Relaxed point defects in Ag2Ga2Te3S (C2)

Each is one defect in a periodic cell, named by the atoms that it adds and removes. Nearby atoms may have rearranged, and its site needn't be the most stable one. Unless it was free, the lattice is the bulk crystal's, which may come from another functional.

Sb in place of one Te atom (Ag12Ga12S6SbTe17, charge +1), relaxed in r2SCAN+rVV10:
48
Lattice="-3.7427 9.3926 -5.4433 3.7427 9.3926 5.4433 5.4723 0 -10.8939" pbc="T T T"
Te 2.96 7.619 -12.293
Te 3.006 13.845 -12.282
Ag 0.901 9.375 -11.79
Sb 5.451 4.485 -10.889
Te 5.456 10.673 -10.891
Te 5.454 16.915 -10.894
Ag 3.62 6.267 -9.952
Ag 3.572 12.507 -9.902
Te 1.482 10.771 -9.457
Ga 5.962 2.919 -8.833
Ga 5.968 9.17 -8.804
Ga 5.931 15.413 -8.792
S 4.125 1.639 -8.167
S 4.087 7.948 -8.152
S 4.025 14.233 -8.128
Ga 2.275 2.86 -7.528
Ga 2.201 9.168 -7.518
Ga 2.137 15.443 -7.508
Te 0.247 7.591 -6.827
Te 6.694 10.739 -6.841
Te 0.095 13.849 -6.817
Ag 4.658 6.189 -6.427
Ag -1.832 9.339 -6.38
Ag 4.625 12.496 -6.415
Te 2.721 4.394 -5.442
Te 2.724 10.69 -5.444
Te 2.719 16.947 -5.441
Ag 0.787 6.191 -4.455
Ag 7.276 9.339 -4.5
Ag 0.828 12.498 -4.474
Te 5.191 7.595 -4.058
Te -1.248 10.748 -4.05
Te 5.351 13.848 -4.07
Ga 3.17 2.854 -3.359
Ga 3.241 9.176 -3.364
Ga 3.305 15.436 -3.379
S 1.416 14.229 -2.752
S 1.317 1.639 -2.715
S 1.355 7.956 -2.734
Ga -0.523 2.921 -2.055
Ga -0.529 9.177 -2.089
Ga -0.497 15.405 -2.093
Te 3.966 10.774 -1.421
Ag 1.872 12.506 -0.975
Ag 1.814 6.257 -0.945
Ag 4.535 9.372 0.918
Te 2.479 7.61 1.402
Te 2.431 13.853 1.4

Sb in place of one Te atom (Ag12Ga12S6SbTe17, atomic moments summing to 0.6 μB), relaxed in r2SCAN+rVV10:
48
Lattice="-3.7427 9.3926 -5.4433 3.7427 9.3926 5.4433 5.4723 0 -10.8939" pbc="T T T"
Te 2.971 7.614 -12.314
Te 3.007 13.848 -12.286
Ag 0.905 9.366 -11.824
Ag 3.596 6.252 -9.953
Ag 3.581 12.496 -9.919
Te 1.488 10.762 -9.479
Ga 5.955 2.936 -8.85
Ga 5.98 9.163 -8.803
Ga 5.973 15.413 -8.82
S 4.116 1.671 -8.16
S 4.096 7.955 -8.163
S 4.082 14.224 -8.155
Ga 2.256 2.883 -7.533
Ga 2.216 9.166 -7.535
Ga 2.196 15.428 -7.536
Te 6.731 10.743 -6.864
Te 0.248 7.606 -6.84
Te 0.184 13.866 -6.843
Ag 4.675 6.21 -6.428
Ag -1.822 9.37 -6.403
Ag 4.653 12.485 -6.421
Te 2.734 4.409 -5.452
Te 2.733 10.678 -5.45
Te 2.735 16.929 -5.45
Ag 0.795 6.208 -4.471
Ag 7.293 9.37 -4.498
Ag 0.815 12.486 -4.479
Te 5.222 7.606 -4.059
Te 5.284 13.865 -4.058
Te -1.265 10.743 -4.037
Ga 3.213 2.885 -3.369
Ga 3.252 9.164 -3.366
Ga 3.273 15.427 -3.363
S 1.354 1.672 -2.74
S 1.371 7.954 -2.737
S 1.387 14.225 -2.743
Ga -0.513 9.163 -2.097
Ga -0.505 15.414 -2.08
Ga -0.487 2.935 -2.05
Te 3.981 10.76 -1.422
Ag 1.889 12.495 -0.98
Ag 1.873 6.254 -0.945
Sb -0.002 4.495 -0.003
Te -0.002 10.661 -0.003
Te -0.001 16.935 -0.002
Ag 4.566 9.367 0.926
Te 2.498 7.616 1.415
Te 2.46 13.847 1.387

Sb in place of one Te atom (Ag12Ga12S6SbTe17, charge -1), relaxed in r2SCAN+rVV10:
48
Lattice="-3.7427 9.3926 -5.4433 3.7427 9.3926 5.4433 5.4723 0 -10.8939" pbc="T T T"
Te 3.005 7.613 -12.289
Te 2.946 13.88 -12.318
Ag 0.916 9.355 -11.867
Te 5.47 4.397 -10.866
Te 5.446 10.63 -10.911
Ag 3.576 12.5 -9.978
Ag 3.563 6.228 -9.934
Te 1.484 10.754 -9.494
Ga 6.06 2.788 -8.814
Ga 5.978 9.181 -8.807
Ga 5.982 15.443 -8.784
S 4.08 1.704 -8.151
S 4.1 7.962 -8.172
S 4.107 14.211 -8.184
Ga 2.23 15.423 -7.563
Ga 2.211 2.893 -7.531
Ga 2.23 9.177 -7.536
Te 0.236 7.635 -6.862
Te 6.744 10.758 -6.857
Te 0.283 13.862 -6.843
Ag 4.633 6.243 -6.403
Ag -1.84 9.409 -6.381
Ag 4.657 12.496 -6.412
Te 2.736 16.926 -5.46
Te 2.716 4.416 -5.445
Te 2.74 10.677 -5.445
Ag 0.816 6.264 -4.486
Ag 7.33 9.382 -4.489
Ag 0.798 12.522 -4.414
Sb -1.18 10.757 -4.156
Te 5.239 7.635 -4.055
Te 5.225 13.875 -4.042
Ga 3.243 2.907 -3.356
Ga 3.222 9.145 -3.361
Ga 3.258 15.438 -3.356
S 1.353 1.705 -2.763
S 1.39 7.921 -2.681
S 1.389 14.25 -2.695
Ga -0.527 9.204 -2.218
Ga -0.496 2.938 -2.084
Ga -0.525 15.411 -2.066
Te 3.957 10.746 -1.415
Ag 1.92 6.188 -0.927
Ag 1.864 12.484 -0.942
Te 0.008 16.931 0.002
Ag 4.557 9.353 0.938
Te 2.484 7.608 1.425
Te 2.483 13.89 1.4

Zn in place of one Ga atom (Ag12Ga11S6Te18Zn, charge -1), relaxed in r2SCAN+rVV10:
48
Lattice="-3.7427 9.3926 -5.4433 3.7427 9.3926 5.4433 5.4723 0 -10.8939" pbc="T T T"
Te 2.977 7.638 -12.3
Te 2.985 13.883 -12.303
Ag 0.884 9.377 -11.838
Te 5.43 10.652 -10.912
Ag 3.6 6.218 -9.978
Ag 3.562 12.553 -9.944
Te 1.499 10.768 -9.482
Zn 5.931 2.873 -8.771
Ga 5.983 9.171 -8.821
Ga 5.983 15.459 -8.803
S 4.052 1.663 -8.161
S 4.112 7.948 -8.186
S 4.122 14.237 -8.148
Ga 2.222 2.854 -7.531
Ga 2.25 9.168 -7.548
Ga 2.232 15.433 -7.535
Te 0.254 7.63 -6.862
Te 6.74 10.759 -6.881
Te 0.255 13.885 -6.84
Ag 4.673 6.236 -6.413
Ag -1.791 9.414 -6.388
Ag 4.675 12.508 -6.376
Te 2.74 4.4 -5.458
Te 2.754 10.67 -5.451
Te 2.73 16.934 -5.437
Ag 0.831 6.229 -4.51
Ag 7.303 9.37 -4.511
Ag 0.821 12.488 -4.469
Te 5.224 7.614 -4.044
Te -1.26 10.764 -4.03
Te 5.241 13.889 -4.015
Ga 3.245 2.915 -3.352
Ga 3.243 9.162 -3.354
Ga 3.245 15.424 -3.352
S 1.362 1.718 -2.731
S 1.383 7.937 -2.726
S 1.359 14.238 -2.725
Ga -0.506 9.164 -2.156
Ga -0.502 2.962 -2.076
Ga -0.541 15.424 -2.065
Te 3.93 10.765 -1.401
Ag 1.891 6.224 -0.945
Ag 1.843 12.505 -0.949
Te 0.031 4.396 0.006
Te 0.021 16.959 -0.008
Ag 4.562 9.388 0.95
Te 2.5 7.624 1.408
Te 2.475 13.894 1.388

Zn in place of one Ga atom (Ag12Ga11S6Te18Zn, charge +1), loosely relaxed in r2SCAN+rVV10:
48
Lattice="-3.7427 9.3926 -5.4433 3.7427 9.3926 5.4433 5.4723 0 -10.8939" pbc="T T T"
S 1.629 10.58 -13.987
Te 3.123 7.393 -12.187
Te 3.004 13.911 -12.175
Ag 1.168 9.251 -11.857
Ag 3.538 12.467 -9.815
Ag 3.544 6.115 -9.608
Te 1.388 10.791 -9.548
Zn 6.056 3.336 -8.857
Ga 6.005 9.258 -8.811
Ga 5.995 15.428 -8.812
S 4.056 8.119 -8.2
S 4.096 14.268 -8.135
Ga 2.107 9.214 -7.586
Ga 2.209 15.485 -7.564
Te 0.228 7.539 -6.883
Te 6.68 10.781 -6.785
Te 0.264 13.9 -6.827
Ag 4.721 6.349 -6.573
Ag -1.797 9.334 -6.645
Ag 4.493 12.41 -6.487
Te 2.754 4.534 -5.464
Te 2.732 17.057 -5.52
Te 2.485 10.742 -5.435
Ag 7.457 9.308 -4.512
Ag 0.766 6.206 -4.401
Ag 0.52 12.45 -4.38
Te 5.271 7.674 -4.12
Te 5.133 13.819 -4.062
Te -1.446 10.471 -4.037
Ga 3.231 9.181 -3.47
Ga 3.178 15.48 -3.489
Ga 3.194 2.993 -3.357
S 1.389 7.976 -2.769
S 1.349 14.198 -2.772
S 1.322 1.826 -2.69
Ga -0.526 15.401 -2.057
Ga -0.59 2.997 -2.034
Ga -0.486 9.071 -1.989
Ga 4.998 12.743 -1.743
Te 4.046 10.455 -1.297
Ag 2.149 12.435 -1.091
Ag 1.99 6.306 -1.039
Te 0.027 4.59 -0.076
Te 0.033 10.751 -0.04
Te 0.11 16.899 -0.049
Ag 4.591 9.256 1.329
Te 2.448 13.828 1.342
Te 2.447 7.593 1.425

Mg in place of one Ga atom (Ag12Ga11MgS6Te18, charge -1), relaxed in r2SCAN+rVV10:
48
Lattice="-3.7427 9.3926 -5.4433 3.7427 9.3926 5.4433 5.4723 0 -10.8939" pbc="T T T"
Te 2.978 7.642 -12.298
Te 3.023 13.923 -12.242
Ag 0.875 9.356 -11.799
Te 5.414 10.637 -10.904
Ag 3.586 6.206 -9.973
Ag 3.572 12.546 -9.914
Te 1.507 10.771 -9.473
Mg 5.889 2.824 -8.763
Ga 5.989 9.166 -8.819
Ga 5.985 15.474 -8.808
S 4.119 7.939 -8.192
S 3.933 1.592 -8.121
S 4.131 14.252 -8.139
Ga 2.145 2.835 -7.505
Ga 2.265 9.165 -7.545
Ga 2.233 15.426 -7.529
Te 0.272 7.627 -6.863
Te 6.757 10.767 -6.893
Te 0.276 13.862 -6.831
Ag 4.661 6.23 -6.424
Ag -1.768 9.42 -6.425
Ag 4.7 12.52 -6.398
Te 2.735 4.393 -5.462
Te 2.797 10.663 -5.458
Te 2.718 16.927 -5.43
Ag 0.827 6.219 -4.506
Ag 7.256 9.352 -4.538
Ag 0.883 12.487 -4.462
Te -1.167 10.716 -4.052
Te 5.198 7.586 -4.038
Te 5.235 13.869 -4.012
Ga 3.251 2.916 -3.353
Ga 3.242 9.155 -3.353
Ga 3.255 15.424 -3.348
S 1.365 1.724 -2.745
S 1.395 7.913 -2.728
S 1.357 14.262 -2.726
Ga -0.5 2.977 -2.119
Ga -0.483 9.142 -2.148
Ga -0.522 15.461 -2.035
Te 3.863 10.747 -1.377
Ag 1.945 6.232 -0.955
Ag 1.789 12.51 -0.973
Te 0.034 4.437 -0.068
Te 0.043 17.006 0.005
Ag 4.564 9.379 0.958
Te 2.5 7.617 1.416
Te 2.455 13.9 1.351

Mg in place of one Ga atom (Ag12Ga11MgS6Te18, charge +1), loosely relaxed in r2SCAN+rVV10:
48
Lattice="-3.7427 9.3926 -5.4433 3.7427 9.3926 5.4433 5.4723 0 -10.8939" pbc="T T T"
Te 2.842 7.977 -12.707
Te 3.024 13.858 -12.459
Ag 0.9 8.763 -10.996
Te 5.041 5.113 -10.796
Ag 3.044 6.93 -10.155
Ag 3.683 12.667 -10.089
S 5.805 1.377 -9.751
Te 1.622 10.857 -9.486
Ga 6 15.327 -8.829
Ga 5.957 9.194 -8.731
S 4.091 7.952 -8.074
S 4.099 14.175 -8.122
Ga 2.176 9.131 -7.629
Ga 2.131 15.284 -7.585
Ga 1.616 3.383 -7.392
Ag -1.628 9.399 -7.285
Te 0.247 7.508 -6.883
Te 6.234 10.819 -6.662
Ag 4.706 6.17 -6.394
Ag 4.078 12.484 -6.218
Te 2.815 4.31 -5.374
Te 2.33 16.824 -5.442
Te 2.345 10.511 -5.265
Ag 7.471 9.134 -4.875
Ag 0.613 13.059 -4.688
Ag 0.878 6.162 -4.418
Te -0.48 10.429 -4.332
Te 5.14 14.034 -4.163
Te 5.358 7.582 -4.076
Ga 2.794 2.119 -3.599
Ga 3.066 15.406 -3.388
Ga 3.283 8.948 -3.327
S 1.352 14.104 -2.598
S 1.565 7.683 -2.517
Ga -0.221 9.06 -2.055
Ga -0.489 15.446 -1.984
Te 3.813 4.283 -1.784
Ga -1.028 3.191 -1.524
Te 4.057 10.646 -1.419
S 0.768 1.821 -0.868
Ag 2.002 12.4 -0.815
Ag 2.092 6.024 -0.537
Te 0.013 10.623 0.019
Te 0.331 16.845 -0.028
Ag 4.632 9.863 1.177
Mg 1.423 3.54 1.297
Te 2.663 7.836 1.571
Te 2.57 13.741 1.557

As in place of one S atom (Ag12AsGa12S5Te18, charge -1), relaxed in r2SCAN+rVV10:
48
Lattice="-3.7427 9.3926 -5.4433 3.7427 9.3926 5.4433 5.4723 0 -10.8939" pbc="T T T"
Te 3.032 7.576 -12.275
Te 3.003 13.887 -12.335
Ag 0.954 9.313 -11.725
Te 5.418 10.664 -10.917
Ag 3.548 12.548 -9.953
Ag 3.585 6.176 -9.909
Te 1.505 10.771 -9.436
Ga 5.94 2.83 -8.792
Ga 5.965 9.171 -8.837
Ga 5.983 15.458 -8.802
As 4.103 1.468 -8.175
S 4.106 7.95 -8.173
S 4.105 14.253 -8.172
Ga 2.268 2.832 -7.553
Ga 2.249 9.172 -7.508
Ga 2.229 15.458 -7.541
Te 0.248 7.633 -6.851
Te 6.703 10.77 -6.907
Te 0.264 13.893 -6.844
Ag 4.627 6.176 -6.439
Ag -1.803 9.415 -6.394
Ag 4.661 12.548 -6.392
Te 2.685 4.407 -5.45
Te 2.795 10.665 -5.427
Te 2.71 16.95 -5.431
Ag 7.257 9.305 -4.619
Ag 0.815 6.247 -4.48
Ag 0.902 12.516 -4.503
Te 5.179 7.574 -4.069
Te -1.183 10.787 -4.058
Te 5.208 13.888 -4.013
Ga 3.244 2.935 -3.364
Ga 3.243 15.443 -3.362
Ga 3.26 9.165 -3.321
S 1.369 1.72 -2.726
S 1.369 7.963 -2.727
S 1.369 14.24 -2.727
Ga -0.507 2.933 -2.087
Ga -0.521 9.166 -2.133
Ga -0.504 15.443 -2.089
Te 3.921 10.785 -1.397
Ag 1.924 6.248 -0.974
Ag 1.837 12.517 -0.949
Te 0.057 4.407 -0.001
Te 0.033 16.95 -0.02
Ag 4.545 9.414 0.94
Te 2.493 7.631 1.399
Te 2.476 13.893 1.395

As in place of one S atom (Ag12AsGa12S5Te18, charge +1), relaxed in r2SCAN+rVV10:
48
Lattice="-3.7427 9.3926 -5.4433 3.7427 9.3926 5.4433 5.4723 0 -10.8939" pbc="T T T"
Te 2.927 13.905 -12.386
Te 3.015 7.58 -12.341
Ag 0.898 9.27 -11.739
Te 5.362 10.663 -10.893
Ag 3.49 12.61 -10.018
Ag 3.583 6.247 -9.944
Te 1.482 10.785 -9.489
Ga 5.946 2.875 -8.899
Ga 5.99 9.18 -8.813
Ga 5.959 15.405 -8.823
S 4.122 7.952 -8.17
S 4.108 14.183 -8.165
As 4.094 1.5 -8.15
Ga 2.257 2.91 -7.465
Ga 2.247 9.171 -7.543
Ga 2.249 15.406 -7.515
Te 6.756 10.781 -6.859
Te 0.242 7.64 -6.836
Te 0.239 13.893 -6.843
Ag 4.624 6.261 -6.361
Ag -1.825 9.395 -6.393
Ag 4.702 12.55 -6.345
Te 2.81 10.674 -5.463
Te 2.708 4.468 -5.401
Te 2.741 16.88 -5.382
Ag 7.384 9.283 -4.603
Ag 0.907 12.49 -4.552
Ag 0.786 6.279 -4.453
Te -1.194 10.79 -4.085
Te 5.252 7.607 -4.005
Te 5.268 13.898 -3.993
Ga 3.235 2.931 -3.354
Ga 3.286 9.208 -3.332
Ga 3.249 15.383 -3.288
S 1.369 1.693 -2.747
S 1.394 7.997 -2.74
S 1.373 14.159 -2.733
Ga -0.505 15.381 -2.168
Ga -0.486 2.944 -2.13
Ga -0.506 9.184 -2.149
Te 3.924 10.806 -1.374
Ag 1.908 6.269 -1.001
Ag 1.778 12.451 -0.922
Te 0.019 4.451 -0.053
Te 0.026 16.876 -0.077
Ag 4.581 9.376 0.9
Te 2.509 7.63 1.365
Te 2.479 13.885 1.353

As in place of one S atom (Ag12AsGa12S5Te18, atomic moments summing to 0.6 μB), relaxed in r2SCAN+rVV10:
48
Lattice="-3.7427 9.3926 -5.4433 3.7427 9.3926 5.4433 5.4723 0 -10.8939" pbc="T T T"
Te 3.021 7.587 -12.306
Te 2.972 13.902 -12.329
Ag 0.899 9.272 -11.76
Te 5.398 10.676 -10.87
Ag 3.515 12.568 -9.956
Ag 3.586 6.21 -9.933
Te 1.467 10.779 -9.497
Ga 5.98 2.878 -8.824
Ga 5.968 9.172 -8.794
Ga 5.975 15.429 -8.81
As 4.099 1.531 -8.171
S 4.098 7.953 -8.173
S 4.1 14.23 -8.168
Ga 2.219 2.878 -7.515
Ga 2.228 9.172 -7.547
Ga 2.222 15.43 -7.534
Te 0.245 7.634 -6.845
Te 6.731 10.779 -6.843
Te 0.251 13.878 -6.841
Ag 4.617 6.216 -6.415
Ag -1.807 9.41 -6.384
Ag 4.684 12.566 -6.379
Te 2.798 10.677 -5.472
Te 2.691 4.431 -5.435
Te 2.684 16.913 -5.412
Ag 7.299 9.27 -4.58
Ag 0.804 6.263 -4.466
Ag 0.91 12.499 -4.517
Te -1.182 10.782 -4.053
Te 5.173 7.591 -4.036
Te 5.227 13.902 -4.01
Ga 3.222 2.935 -3.359
Ga 3.238 9.194 -3.343
Ga 3.233 15.417 -3.329
S 1.363 1.708 -2.723
S 1.363 7.983 -2.724
S 1.361 14.205 -2.724
Ga -0.497 2.937 -2.088
Ga -0.515 9.189 -2.103
Ga -0.511 15.418 -2.122
Te 3.905 10.785 -1.395
Ag 1.931 6.264 -0.985
Ag 1.811 12.503 -0.925
Te 0.043 4.431 -0.012
Te 0.04 16.912 -0.038
Ag 4.532 9.414 0.937
Te 2.48 7.637 1.396
Te 2.48 13.883 1.396

Bi in place of one Te atom (Ag12BiGa12S6Te17, charge -1), relaxed in r2SCAN+rVV10:
48
Lattice="-3.7427 9.3926 -5.4433 3.7427 9.3926 5.4433 5.4723 0 -10.8939" pbc="T T T"
Te 3.002 7.616 -12.281
Te 2.93 13.877 -12.319
Ag 0.91 9.353 -11.869
Te 5.451 4.411 -10.86
Te 5.438 10.618 -10.909
Te 5.463 16.932 -10.874
Ag 3.577 12.503 -9.985
Ag 3.542 6.231 -9.921
Te 1.484 10.754 -9.494
Ga 6.049 2.777 -8.821
Ga 5.977 9.187 -8.801
Ga 5.982 15.441 -8.768
S 4.101 7.964 -8.167
S 4.106 14.205 -8.182
S 4.064 1.711 -8.134
Ga 2.237 15.427 -7.57
Ga 2.192 2.891 -7.523
Ga 2.235 9.181 -7.537
Te 0.257 7.626 -6.861
Te 6.744 10.762 -6.852
Te 0.288 13.867 -6.857
Ag -1.893 9.316 -6.519
Ag 4.629 6.25 -6.396
Ag 4.648 12.49 -6.412
Te 2.729 16.923 -5.459
Te 2.713 4.422 -5.447
Te 2.748 10.654 -5.428
Ag 0.816 6.26 -4.476
Ag 7.333 9.404 -4.479
Ag 0.927 12.616 -4.434
Bi -1.111 10.77 -4.275
Te 5.252 7.643 -4.057
Te 5.212 13.864 -4.042
Ga 3.244 2.909 -3.366
Ga 3.262 15.442 -3.354
Ga 3.226 9.119 -3.337
S 1.341 1.731 -2.776
S 1.407 7.886 -2.656
S 1.394 14.278 -2.65
Ga -0.51 9.189 -2.23
Ga -0.509 2.956 -2.076
Ga -0.547 15.415 -2.05
Te 3.942 10.744 -1.403
Ag 1.924 6.171 -0.889
Ag 1.847 12.475 -0.928
Ag 4.557 9.35 0.948
Te 2.482 7.611 1.439
Te 2.477 13.893 1.398

Bi in place of one Te atom (Ag12BiGa12S6Te17, charge +1), loosely relaxed in r2SCAN+rVV10:
48
Lattice="-3.7427 9.3926 -5.4433 3.7427 9.3926 5.4433 5.4723 0 -10.8939" pbc="T T T"
Te 2.996 7.6 -12.305
Te 3.045 13.828 -12.259
Ag 0.925 9.347 -11.789
Bi 5.464 4.621 -10.888
Te 5.466 10.676 -10.889
Te 5.468 16.924 -10.889
Ag 3.483 6.387 -9.861
Ag 3.583 12.496 -9.865
Te 1.491 10.762 -9.456
Ga 5.959 2.913 -8.806
Ga 5.983 9.188 -8.798
Ga 5.946 15.402 -8.808
S 4.131 1.626 -8.143
S 4.111 7.99 -8.087
S 4.039 14.242 -8.122
Ga 2.287 2.853 -7.513
Ga 2.204 9.193 -7.492
Ga 2.144 15.442 -7.505
Te 0.27 7.586 -6.825
Te 6.733 10.739 -6.835
Te 0.109 13.828 -6.815
Ag 4.701 6.169 -6.424
Ag -1.813 9.332 -6.399
Ag 4.656 12.487 -6.443
Te 2.739 4.4 -5.442
Te 2.733 10.729 -5.442
Te 2.73 16.946 -5.441
Ag 0.78 6.165 -4.455
Ag 7.282 9.342 -4.485
Ag 0.816 12.492 -4.443
Te 5.201 7.593 -4.057
Te -1.261 10.743 -4.055
Te 5.361 13.832 -4.073
Ga 3.182 2.849 -3.373
Ga 3.263 9.198 -3.388
Ga 3.322 15.44 -3.381
S 1.356 7.995 -2.796
S 1.43 14.241 -2.759
S 1.336 1.625 -2.738
Ga -0.492 2.915 -2.077
Ga -0.518 9.193 -2.09
Ga -0.478 15.403 -2.076
Te 3.976 10.767 -1.425
Ag 1.976 6.377 -1.033
Ag 1.875 12.491 -1.013
Ag 4.529 9.352 0.908
Te 2.466 7.593 1.415
Te 2.427 13.831 1.374

Bi in place of one Te atom (Ag12BiGa12S6Te17, atomic moments summing to 0.7 μB), loosely relaxed in r2SCAN+rVV10:
48
Lattice="-3.7427 9.3926 -5.4433 3.7427 9.3926 5.4433 5.4723 0 -10.8939" pbc="T T T"
Te 2.989 7.59 -12.316
Te 3.02 13.823 -12.257
Ag 0.909 9.327 -11.813
Bi 5.471 4.615 -10.89
Te 5.471 10.644 -10.893
Ag 3.438 6.349 -9.866
Ag 3.592 12.478 -9.884
Te 1.497 10.743 -9.48
Ga 5.936 2.924 -8.829
Ga 5.979 9.161 -8.792
Ga 5.978 15.397 -8.826
S 4.106 1.646 -8.132
S 4.101 7.974 -8.106
S 4.09 14.222 -8.143
Ga 2.247 2.861 -7.518
Ga 2.203 9.171 -7.513
Ga 2.195 15.415 -7.532
Te 6.758 10.73 -6.86
Te 0.246 7.59 -6.839
Te 0.202 13.834 -6.84
Ag 4.688 6.182 -6.42
Ag -1.818 9.362 -6.411
Ag 4.672 12.462 -6.443
Te 2.735 4.398 -5.448
Te 2.732 10.697 -5.447
Te 2.729 16.914 -5.447
Ag 0.781 6.182 -4.477
Ag 7.291 9.361 -4.485
Ag 0.794 12.465 -4.452
Te 5.223 7.591 -4.057
Te 5.267 13.831 -4.056
Te -1.288 10.728 -4.031
Ga 3.222 2.865 -3.376
Ga 3.265 9.17 -3.383
Ga 3.273 15.414 -3.365
S 1.363 1.651 -2.758
S 1.368 7.972 -2.788
S 1.381 14.221 -2.748
Ga -0.467 2.928 -2.058
Ga -0.51 9.159 -2.099
Ga -0.507 15.397 -2.065
Te 3.971 10.74 -1.415
Ag 2.03 6.352 -1.024
Ag 1.879 12.479 -1.005
Te 0 16.93 0.001
Ag 4.554 9.338 0.924
Te 2.481 7.592 1.426
Te 2.451 13.824 1.367

Pd in place of one Ga atom (Ag12Ga11PdS6Te18, charge -1, atomic moments summing to 1.5 μB), loosely relaxed in r2SCAN+rVV10:
48
Lattice="-3.7427 9.3926 -5.4433 3.7427 9.3926 5.4433 5.4723 0 -10.8939" pbc="T T T"
Te 2.988 13.791 -12.447
Te 2.991 7.62 -12.318
Ag 0.86 9.256 -11.646
Te 5.395 10.637 -10.89
Te 5.447 16.961 -10.913
Ag 3.603 6.241 -9.97
Ag 3.552 12.615 -10.022
Te 1.534 10.789 -9.436
Pd 5.695 2.859 -8.955
Ga 5.993 9.167 -8.803
Ga 5.986 15.462 -8.829
S 4.132 14.217 -8.175
S 4.135 7.927 -8.139
S 4.022 1.522 -7.955
Ga 2.218 2.795 -7.477
Ga 2.27 9.162 -7.523
Ga 2.258 15.425 -7.546
Te 6.772 10.774 -6.874
Te 0.257 7.635 -6.848
Te 0.269 13.896 -6.839
Ag 4.748 6.168 -6.387
Ag 4.712 12.534 -6.378
Ag -1.791 9.407 -6.343
Te 2.759 4.389 -5.44
Te 2.787 10.687 -5.448
Te 2.673 16.871 -5.392
Ag 0.838 6.201 -4.51
Ag 7.311 9.453 -4.455
Ag 0.853 12.467 -4.481
Te 5.255 7.621 -4.052
Te -1.298 10.85 -4.038
Te 5.286 13.861 -3.981
Ga 3.263 9.165 -3.362
Ga 3.255 2.908 -3.332
Ga 3.266 15.381 -3.32
S 1.361 7.988 -2.797
S 1.375 1.715 -2.708
S 1.367 14.214 -2.715
Ga -0.535 9.211 -2.18
Ga -0.482 3 -2.1
Ga -0.551 15.408 -2.085
Te 3.892 10.742 -1.38
Ag 1.95 6.303 -1.064
Ag 1.786 12.466 -0.958
Te 0.099 4.528 -0.105
Ag 4.544 9.401 0.978
Te 2.463 13.888 1.343
Te 2.492 7.62 1.388

Pd in place of one Ga atom (Ag12Ga11PdS6Te18, charge +1), loosely relaxed in r2SCAN+rVV10:
48
Lattice="-3.7427 9.3926 -5.4433 3.7427 9.3926 5.4433 5.4723 0 -10.8939" pbc="T T T"
Te 2.942 13.716 -12.532
Te 2.991 7.593 -12.342
Ag 0.89 9.233 -11.6
Te 5.429 10.661 -10.877
Te 5.38 16.915 -10.943
Ag 3.541 12.592 -10.063
Ag 3.572 6.293 -9.959
Te 1.525 10.787 -9.412
Pd 5.675 2.829 -9.02
Ga 5.979 15.42 -8.861
Ga 5.967 9.165 -8.781
S 4.095 14.197 -8.217
S 4.124 7.911 -8.105
S 4.099 1.509 -7.912
Ga 2.248 15.438 -7.552
Ga 2.253 2.826 -7.499
Ga 2.242 9.151 -7.5
Te 6.734 10.782 -6.853
Te 0.23 7.62 -6.811
Te 0.216 13.927 -6.841
Ag 4.736 6.129 -6.355
Ag 4.679 12.561 -6.394
Ag -1.852 9.363 -6.323
Te 2.753 4.389 -5.432
Te 2.771 10.708 -5.447
Te 2.68 16.867 -5.391
Ag 0.849 6.199 -4.475
Ag 0.859 12.478 -4.532
Ag 7.324 9.521 -4.431
Te 5.286 7.657 -4.072
Te -1.311 10.871 -4.045
Te 5.296 13.865 -4.003
Ga 3.263 9.192 -3.364
Ga 3.237 2.899 -3.313
Ga 3.268 15.38 -3.315
S 1.344 8.025 -2.812
S 1.364 1.697 -2.676
S 1.366 14.179 -2.731
Ga -0.554 15.384 -2.174
Ga -0.505 2.963 -2.111
Ga -0.548 9.221 -2.128
Te 3.965 10.73 -1.377
Ag 1.894 6.318 -1.094
Ag 1.854 12.445 -0.991
Te 0.063 4.547 -0.099
Ag 4.553 9.383 1.003
Te 2.483 13.865 1.334
Te 2.465 7.636 1.351

Pd in place of one Ga atom (Ag12Ga11PdS6Te18, charge +3), loosely relaxed in r2SCAN+rVV10:
48
Lattice="-3.7427 9.3926 -5.4433 3.7427 9.3926 5.4433 5.4723 0 -10.8939" pbc="T T T"
Te 3.009 13.765 -12.396
Te 2.988 7.644 -12.271
Ag 0.906 9.372 -11.835
Te 5.449 10.708 -10.84
Ag 3.613 6.224 -9.975
Ag 3.53 12.561 -9.911
Te 1.494 10.759 -9.484
Pd 5.864 2.76 -8.808
Ga 6.018 9.175 -8.765
Ga 5.997 15.436 -8.783
S 4.083 14.243 -8.166
S 3.961 1.621 -8.102
S 4.159 7.898 -8.149
Ga 2.131 2.91 -7.511
Ga 2.271 9.143 -7.549
Ga 2.206 15.461 -7.524
Te 0.27 7.604 -6.813
Te 6.722 10.753 -6.793
Te 0.181 13.908 -6.836
Ag 4.732 6.133 -6.399
Ag -1.785 9.378 -6.405
Ag 4.659 12.531 -6.418
Te 2.741 4.423 -5.454
Te 2.767 10.696 -5.465
Te 2.727 16.978 -5.439
Ag 0.83 6.194 -4.46
Ag 0.873 12.482 -4.545
Ag 7.3 9.338 -4.431
Te 5.226 7.604 -4.074
Te -1.239 10.803 -4.086
Te 5.262 13.903 -4.06
Ga 3.227 2.901 -3.352
Ga 3.24 9.189 -3.359
Ga 3.264 15.451 -3.352
S 1.337 7.99 -2.768
S 1.392 14.188 -2.752
S 1.351 1.672 -2.719
Ga -0.492 9.246 -2.068
Ga -0.469 15.415 -2.088
Ga -0.504 2.907 -2.047
Te 3.902 10.746 -1.368
Ag 1.84 6.275 -1.019
Ag 1.847 12.524 -0.944
Te 0.009 16.957 0.012
Te 0.077 4.41 0.072
Ag 4.526 9.347 0.958
Te 2.481 7.568 1.384
Te 2.487 13.86 1.43
